Relaxed structures: Fm-3m NaBr(100) on Pnma CuSbS2(001)

4 cells of NaBr(100) on 3 of CuSbS2(001), with [001] along [100]; the film is strained by +2.6% and −4.0% in the plane and +0.6% along its normal. The learned potential PET-MAD placed the film on the substrate, for up to three pairs of terminations. DFT then relaxed up to 6 Å on each side of the interface, with the rest of the substrate held and the rest of the film rigid, and the same atoms of each slab alone.

The interface (28 Br, 24 Cu, 28 Na, 48 S and 24 Sb atoms), relaxed in r2SCAN+rVV10:
152
Lattice="0 6.0424 0 -11.3064 0 0 0 0 61.44" pbc="T T F"
Sb -10.359 4.495 6.805
Sb -6.59 4.495 6.805
Sb -2.821 4.495 6.805
S -10.359 0.781 7.184
S -6.591 0.781 7.184
S -2.822 0.781 7.184
Cu -8.473 1.495 8.252
Cu -4.704 1.495 8.252
Cu -0.935 1.495 8.252
S -8.476 3.757 8.382
S -4.707 3.757 8.382
S -0.938 3.757 8.382
S -8.484 0.765 10.418
S -4.715 0.765 10.418
S -0.946 0.765 10.418
Cu -8.481 4.528 10.517
Cu -4.712 4.528 10.517
Cu -0.943 4.528 10.517
S -10.364 3.774 11.575
S -6.595 3.774 11.575
S -2.827 3.774 11.575
Sb -10.364 1.37 12.059
Sb -6.595 1.37 12.059
Sb -2.827 1.37 12.059
Sb -8.48 4.672 13.893
Sb -4.711 4.672 13.893
Sb -0.942 4.672 13.893
S -8.48 2.269 14.377
S -4.711 2.269 14.377
S -0.942 2.269 14.377
Cu -10.364 1.515 15.46
Cu -6.595 1.515 15.46
Cu -2.827 1.515 15.46
S -10.364 5.284 15.546
S -6.595 5.284 15.546
S -2.827 5.284 15.546
S -10.364 2.263 17.613
S -6.595 2.263 17.613
S -2.827 2.263 17.613
Cu -10.364 4.536 17.699
Cu -6.595 4.536 17.699
Cu -2.827 4.536 17.699
S -8.48 5.29 18.783
S -4.711 5.29 18.783
S -0.942 5.29 18.783
Sb -8.48 1.651 19.267
Sb -4.711 1.651 19.267
Sb -0.942 1.651 19.267
Sb -10.364 4.391 21.1
Sb -6.595 4.391 21.1
Sb -2.827 4.391 21.1
S -10.364 0.752 21.584
S -6.595 0.752 21.584
S -2.827 0.752 21.584
Cu -8.48 1.506 22.668
Cu -4.711 1.506 22.668
Cu -0.942 1.506 22.668
S -8.48 3.78 22.754
S -4.711 3.78 22.754
S -0.942 3.78 22.754
S -8.48 0.758 24.821
S -4.711 0.758 24.821
S -0.942 0.758 24.821
Cu -8.48 4.527 24.907
Cu -4.711 4.527 24.907
Cu -0.942 4.527 24.907
S -10.364 3.774 25.99
S -6.595 3.774 25.99
S -2.827 3.774 25.99
Sb -10.364 1.37 26.475
Sb -6.595 1.37 26.475
Sb -2.827 1.37 26.475
Sb -8.48 4.672 28.308
Sb -4.711 4.672 28.308
Sb -0.942 4.672 28.308
S -8.48 2.269 28.792
S -4.711 2.269 28.792
S -0.942 2.269 28.792
Cu -10.365 1.506 29.872
Cu -6.595 1.505 29.87
Cu -2.827 1.513 29.881
S -10.363 5.277 29.958
S -6.596 5.276 29.959
S -2.826 5.28 29.961
S -10.362 2.318 31.983
S -6.601 2.32 31.979
S -2.827 2.332 31.989
Cu -10.354 4.577 32.132
Cu -6.604 4.577 32.135
Cu -2.823 4.588 32.139
S -8.481 5.273 33.223
S -4.718 5.277 33.199
S -0.931 5.276 33.204
Sb -4.718 1.58 33.538
Sb -0.936 1.581 33.546
Sb -8.482 1.584 33.553
Br -2.66 0.624 36.713
Br -11.114 3.533 36.784
Br -5.491 3.552 36.833
Na -8.303 3.662 36.788
Na -2.651 3.682 36.757
Na -11.131 0.464 36.917
Na -5.479 0.474 36.929
Br -8.298 0.583 36.92
Na -2.65 0.601 39.749
Na -11.125 3.57 39.748
Br -2.646 3.616 39.747
Br -11.14 0.556 39.806
Na -8.301 0.584 39.815
Br -5.464 0.561 39.818
Br -8.305 3.602 39.791
Na -5.478 3.577 39.764
Na -11.128 0.576 42.743
Br -8.302 0.576 42.743
Na -5.475 0.576 42.743
Br -2.648 0.576 42.743
Br -11.128 3.597 42.743
Na -8.302 3.597 42.743
Br -5.475 3.597 42.743
Na -2.648 3.597 42.743
Br -11.128 0.576 45.705
Na -8.302 0.576 45.705
Br -5.475 0.576 45.705
Na -2.648 0.576 45.705
Na -11.128 3.597 45.705
Br -8.302 3.597 45.705
Na -5.475 3.597 45.705
Br -2.648 3.597 45.705
Na -11.128 0.576 48.668
Br -8.302 0.576 48.668
Na -5.475 0.576 48.668
Br -2.648 0.576 48.668
Br -11.128 3.597 48.668
Na -8.302 3.597 48.668
Br -5.475 3.597 48.668
Na -2.648 3.597 48.668
Br -11.122 0.574 51.613
Na -8.291 0.581 51.65
Br -5.468 0.574 51.613
Na -2.638 0.581 51.65
Na -11.118 3.603 51.65
Br -8.295 3.595 51.613
Na -5.465 3.603 51.65
Br -2.642 3.595 51.613
Na -11.123 0.576 54.519
Na -5.47 0.576 54.519
Na -8.296 3.597 54.519
Na -2.643 3.597 54.519
Br -8.296 0.572 54.659
Br -2.643 0.572 54.659
Br -11.123 3.594 54.659
Br -5.47 3.594 54.659

The strained slab of Fm-3m NaBr(100) alone (28 Br and 28 Na atoms), relaxed in r2SCAN+rVV10:
56
Lattice="0 6.0424 0 -11.3064 0 0 0 0 32" pbc="T T F"
Br -8.287 0.584 7.048
Br -2.633 0.585 7.049
Br -11.115 3.607 7.055
Br -5.46 3.601 7.053
Na -11.111 0.592 7.192
Na -5.457 0.589 7.188
Na -8.287 3.612 7.186
Na -2.631 3.624 7.192
Na -8.291 0.582 10.048
Na -2.639 0.591 10.04
Na -5.471 3.602 10.048
Br -11.121 0.581 10.093
Br -5.467 0.581 10.089
Na -11.126 3.605 10.05
Br -8.297 3.605 10.09
Br -2.643 3.608 10.092
Na -11.126 0.582 13.036
Br -8.299 0.582 13.036
Na -5.472 0.582 13.036
Br -2.646 0.582 13.036
Br -11.126 3.603 13.036
Na -8.299 3.603 13.036
Br -5.472 3.603 13.036
Na -2.646 3.603 13.036
Br -11.126 0.582 15.998
Na -8.299 0.582 15.998
Br -5.472 0.582 15.998
Na -2.646 0.582 15.998
Na -11.126 3.603 15.998
Br -8.299 3.603 15.998
Na -5.472 3.603 15.998
Br -2.646 3.603 15.998
Na -11.126 0.582 18.961
Br -8.299 0.582 18.961
Na -5.472 0.582 18.961
Br -2.646 0.582 18.961
Br -11.126 3.603 18.961
Na -8.299 3.603 18.961
Br -5.472 3.603 18.961
Na -2.646 3.603 18.961
Br -11.119 0.58 21.906
Na -8.289 0.588 21.943
Br -5.466 0.58 21.906
Na -2.636 0.588 21.943
Na -11.115 3.609 21.943
Br -8.292 3.601 21.906
Na -5.462 3.609 21.943
Br -2.639 3.601 21.906
Na -11.12 0.582 24.812
Na -5.467 0.582 24.812
Na -8.294 3.603 24.812
Na -2.641 3.603 24.812
Br -8.293 0.579 24.952
Br -2.64 0.579 24.952
Br -11.12 3.6 24.952
Br -5.467 3.6 24.952

The interface (28 Br, 24 Cu, 28 Na, 48 S and 24 Sb atoms), relaxed in r2SCAN+rVV10:
152
Lattice="0 6.0424 0 -11.3064 0 0 0 0 61.44" pbc="T T F"
S -10.365 2.344 6.917
S -6.596 2.344 6.917
S -2.828 2.344 6.917
Cu -10.361 4.447 7.583
Cu -6.593 4.447 7.583
Cu -2.824 4.447 7.583
S -8.477 5.472 8.009
S -4.709 5.472 8.009
S -0.94 5.472 8.009
Sb -8.48 1.808 8.56
Sb -4.711 1.808 8.56
Sb -0.942 1.808 8.56
Sb -10.367 4.441 10.542
Sb -6.598 4.441 10.542
Sb -2.829 4.441 10.542
S -10.364 0.787 11.002
S -6.596 0.787 11.002
S -2.827 0.787 11.002
Cu -8.48 1.506 12.068
Cu -4.711 1.506 12.068
Cu -0.942 1.506 12.068
S -8.48 3.78 12.154
S -4.711 3.78 12.154
S -0.942 3.78 12.154
S -8.48 0.758 14.221
S -4.711 0.758 14.221
S -0.942 0.758 14.221
Cu -8.48 4.527 14.307
Cu -4.711 4.527 14.307
Cu -0.942 4.527 14.307
S -10.364 3.774 15.391
S -6.595 3.774 15.391
S -2.827 3.774 15.391
Sb -10.364 1.37 15.875
Sb -6.595 1.37 15.875
Sb -2.827 1.37 15.875
Sb -8.48 4.672 17.708
Sb -4.711 4.672 17.708
Sb -0.942 4.672 17.708
S -8.48 2.269 18.192
S -4.711 2.269 18.192
S -0.942 2.269 18.192
Cu -10.364 1.515 19.276
Cu -6.595 1.515 19.276
Cu -2.827 1.515 19.276
S -10.364 5.284 19.362
S -6.595 5.284 19.362
S -2.827 5.284 19.362
S -10.364 2.263 21.429
S -6.595 2.263 21.429
S -2.827 2.263 21.429
Cu -10.364 4.536 21.515
Cu -6.595 4.536 21.515
Cu -2.827 4.536 21.515
S -8.48 5.29 22.598
S -4.711 5.29 22.598
S -0.942 5.29 22.598
Sb -8.48 1.651 23.083
Sb -4.711 1.651 23.083
Sb -0.942 1.651 23.083
Sb -10.364 4.391 24.916
Sb -6.595 4.391 24.916
Sb -2.827 4.391 24.916
S -10.364 0.752 25.4
S -6.595 0.752 25.4
S -2.827 0.752 25.4
Cu -8.48 1.506 26.483
Cu -4.711 1.506 26.483
Cu -0.942 1.506 26.483
S -8.48 3.78 26.57
S -4.711 3.78 26.57
S -0.942 3.78 26.57
S -8.48 0.758 28.636
S -4.711 0.758 28.636
S -0.942 0.758 28.636
Cu -8.48 4.527 28.722
Cu -4.711 4.527 28.722
Cu -0.942 4.527 28.722
S -10.365 3.804 29.788
S -6.576 3.796 29.808
S -2.846 3.796 29.81
Sb -10.364 1.412 30.237
Sb -6.596 1.414 30.279
Sb -2.827 1.414 30.276
Sb -8.455 4.802 32.089
Sb -0.968 4.798 32.099
Sb -4.712 4.685 32.456
S -8.41 2.402 32.62
S -1.014 2.401 32.638
Cu -10.363 1.474 33.023
S -4.717 2.373 33.206
S -10.361 5.378 33.663
Cu -6.699 1.522 33.764
Cu -2.738 1.52 33.758
S -6.724 5.335 33.889
S -2.703 5.334 33.894
Br -7.554 1.944 36.399
Br -1.911 1.94 36.416
Na -4.732 2.002 36.628
Na -10.387 1.887 36.719
Na -7.563 4.932 36.671
Na -1.906 4.928 36.684
Br -4.733 4.997 36.82
Br -10.388 4.902 36.962
Na -7.555 1.924 39.599
Br -4.734 1.939 39.631
Na -1.913 1.92 39.597
Br -10.387 1.907 39.668
Br -7.555 4.944 39.675
Br -1.915 4.942 39.68
Na -4.735 4.96 39.677
Na -10.388 4.93 39.754
Na -10.387 1.922 42.626
Br -7.561 1.922 42.626
Na -4.734 1.922 42.626
Br -1.908 1.922 42.626
Br -10.387 4.943 42.626
Na -7.561 4.943 42.626
Br -4.734 4.943 42.626
Na -1.908 4.943 42.626
Br -10.387 1.922 45.589
Na -7.561 1.922 45.589
Br -4.734 1.922 45.589
Na -1.908 1.922 45.589
Na -10.387 4.943 45.589
Br -7.561 4.943 45.589
Na -4.734 4.943 45.589
Br -1.908 4.943 45.589
Na -10.387 1.922 48.552
Br -7.561 1.922 48.552
Na -4.734 1.922 48.552
Br -1.908 1.922 48.552
Br -10.387 4.943 48.552
Na -7.561 4.943 48.552
Br -4.734 4.943 48.552
Na -1.908 4.943 48.552
Br -10.381 1.92 51.496
Na -7.551 1.927 51.533
Br -4.728 1.92 51.496
Na -1.898 1.927 51.533
Na -10.377 4.949 51.533
Br -7.554 4.941 51.496
Na -4.724 4.949 51.533
Br -1.901 4.941 51.496
Na -10.382 1.922 54.403
Na -4.729 1.922 54.403
Na -7.556 4.943 54.403
Na -1.903 4.943 54.403
Br -7.556 1.918 54.542
Br -1.902 1.918 54.542
Br -10.382 4.939 54.542
Br -4.729 4.939 54.542
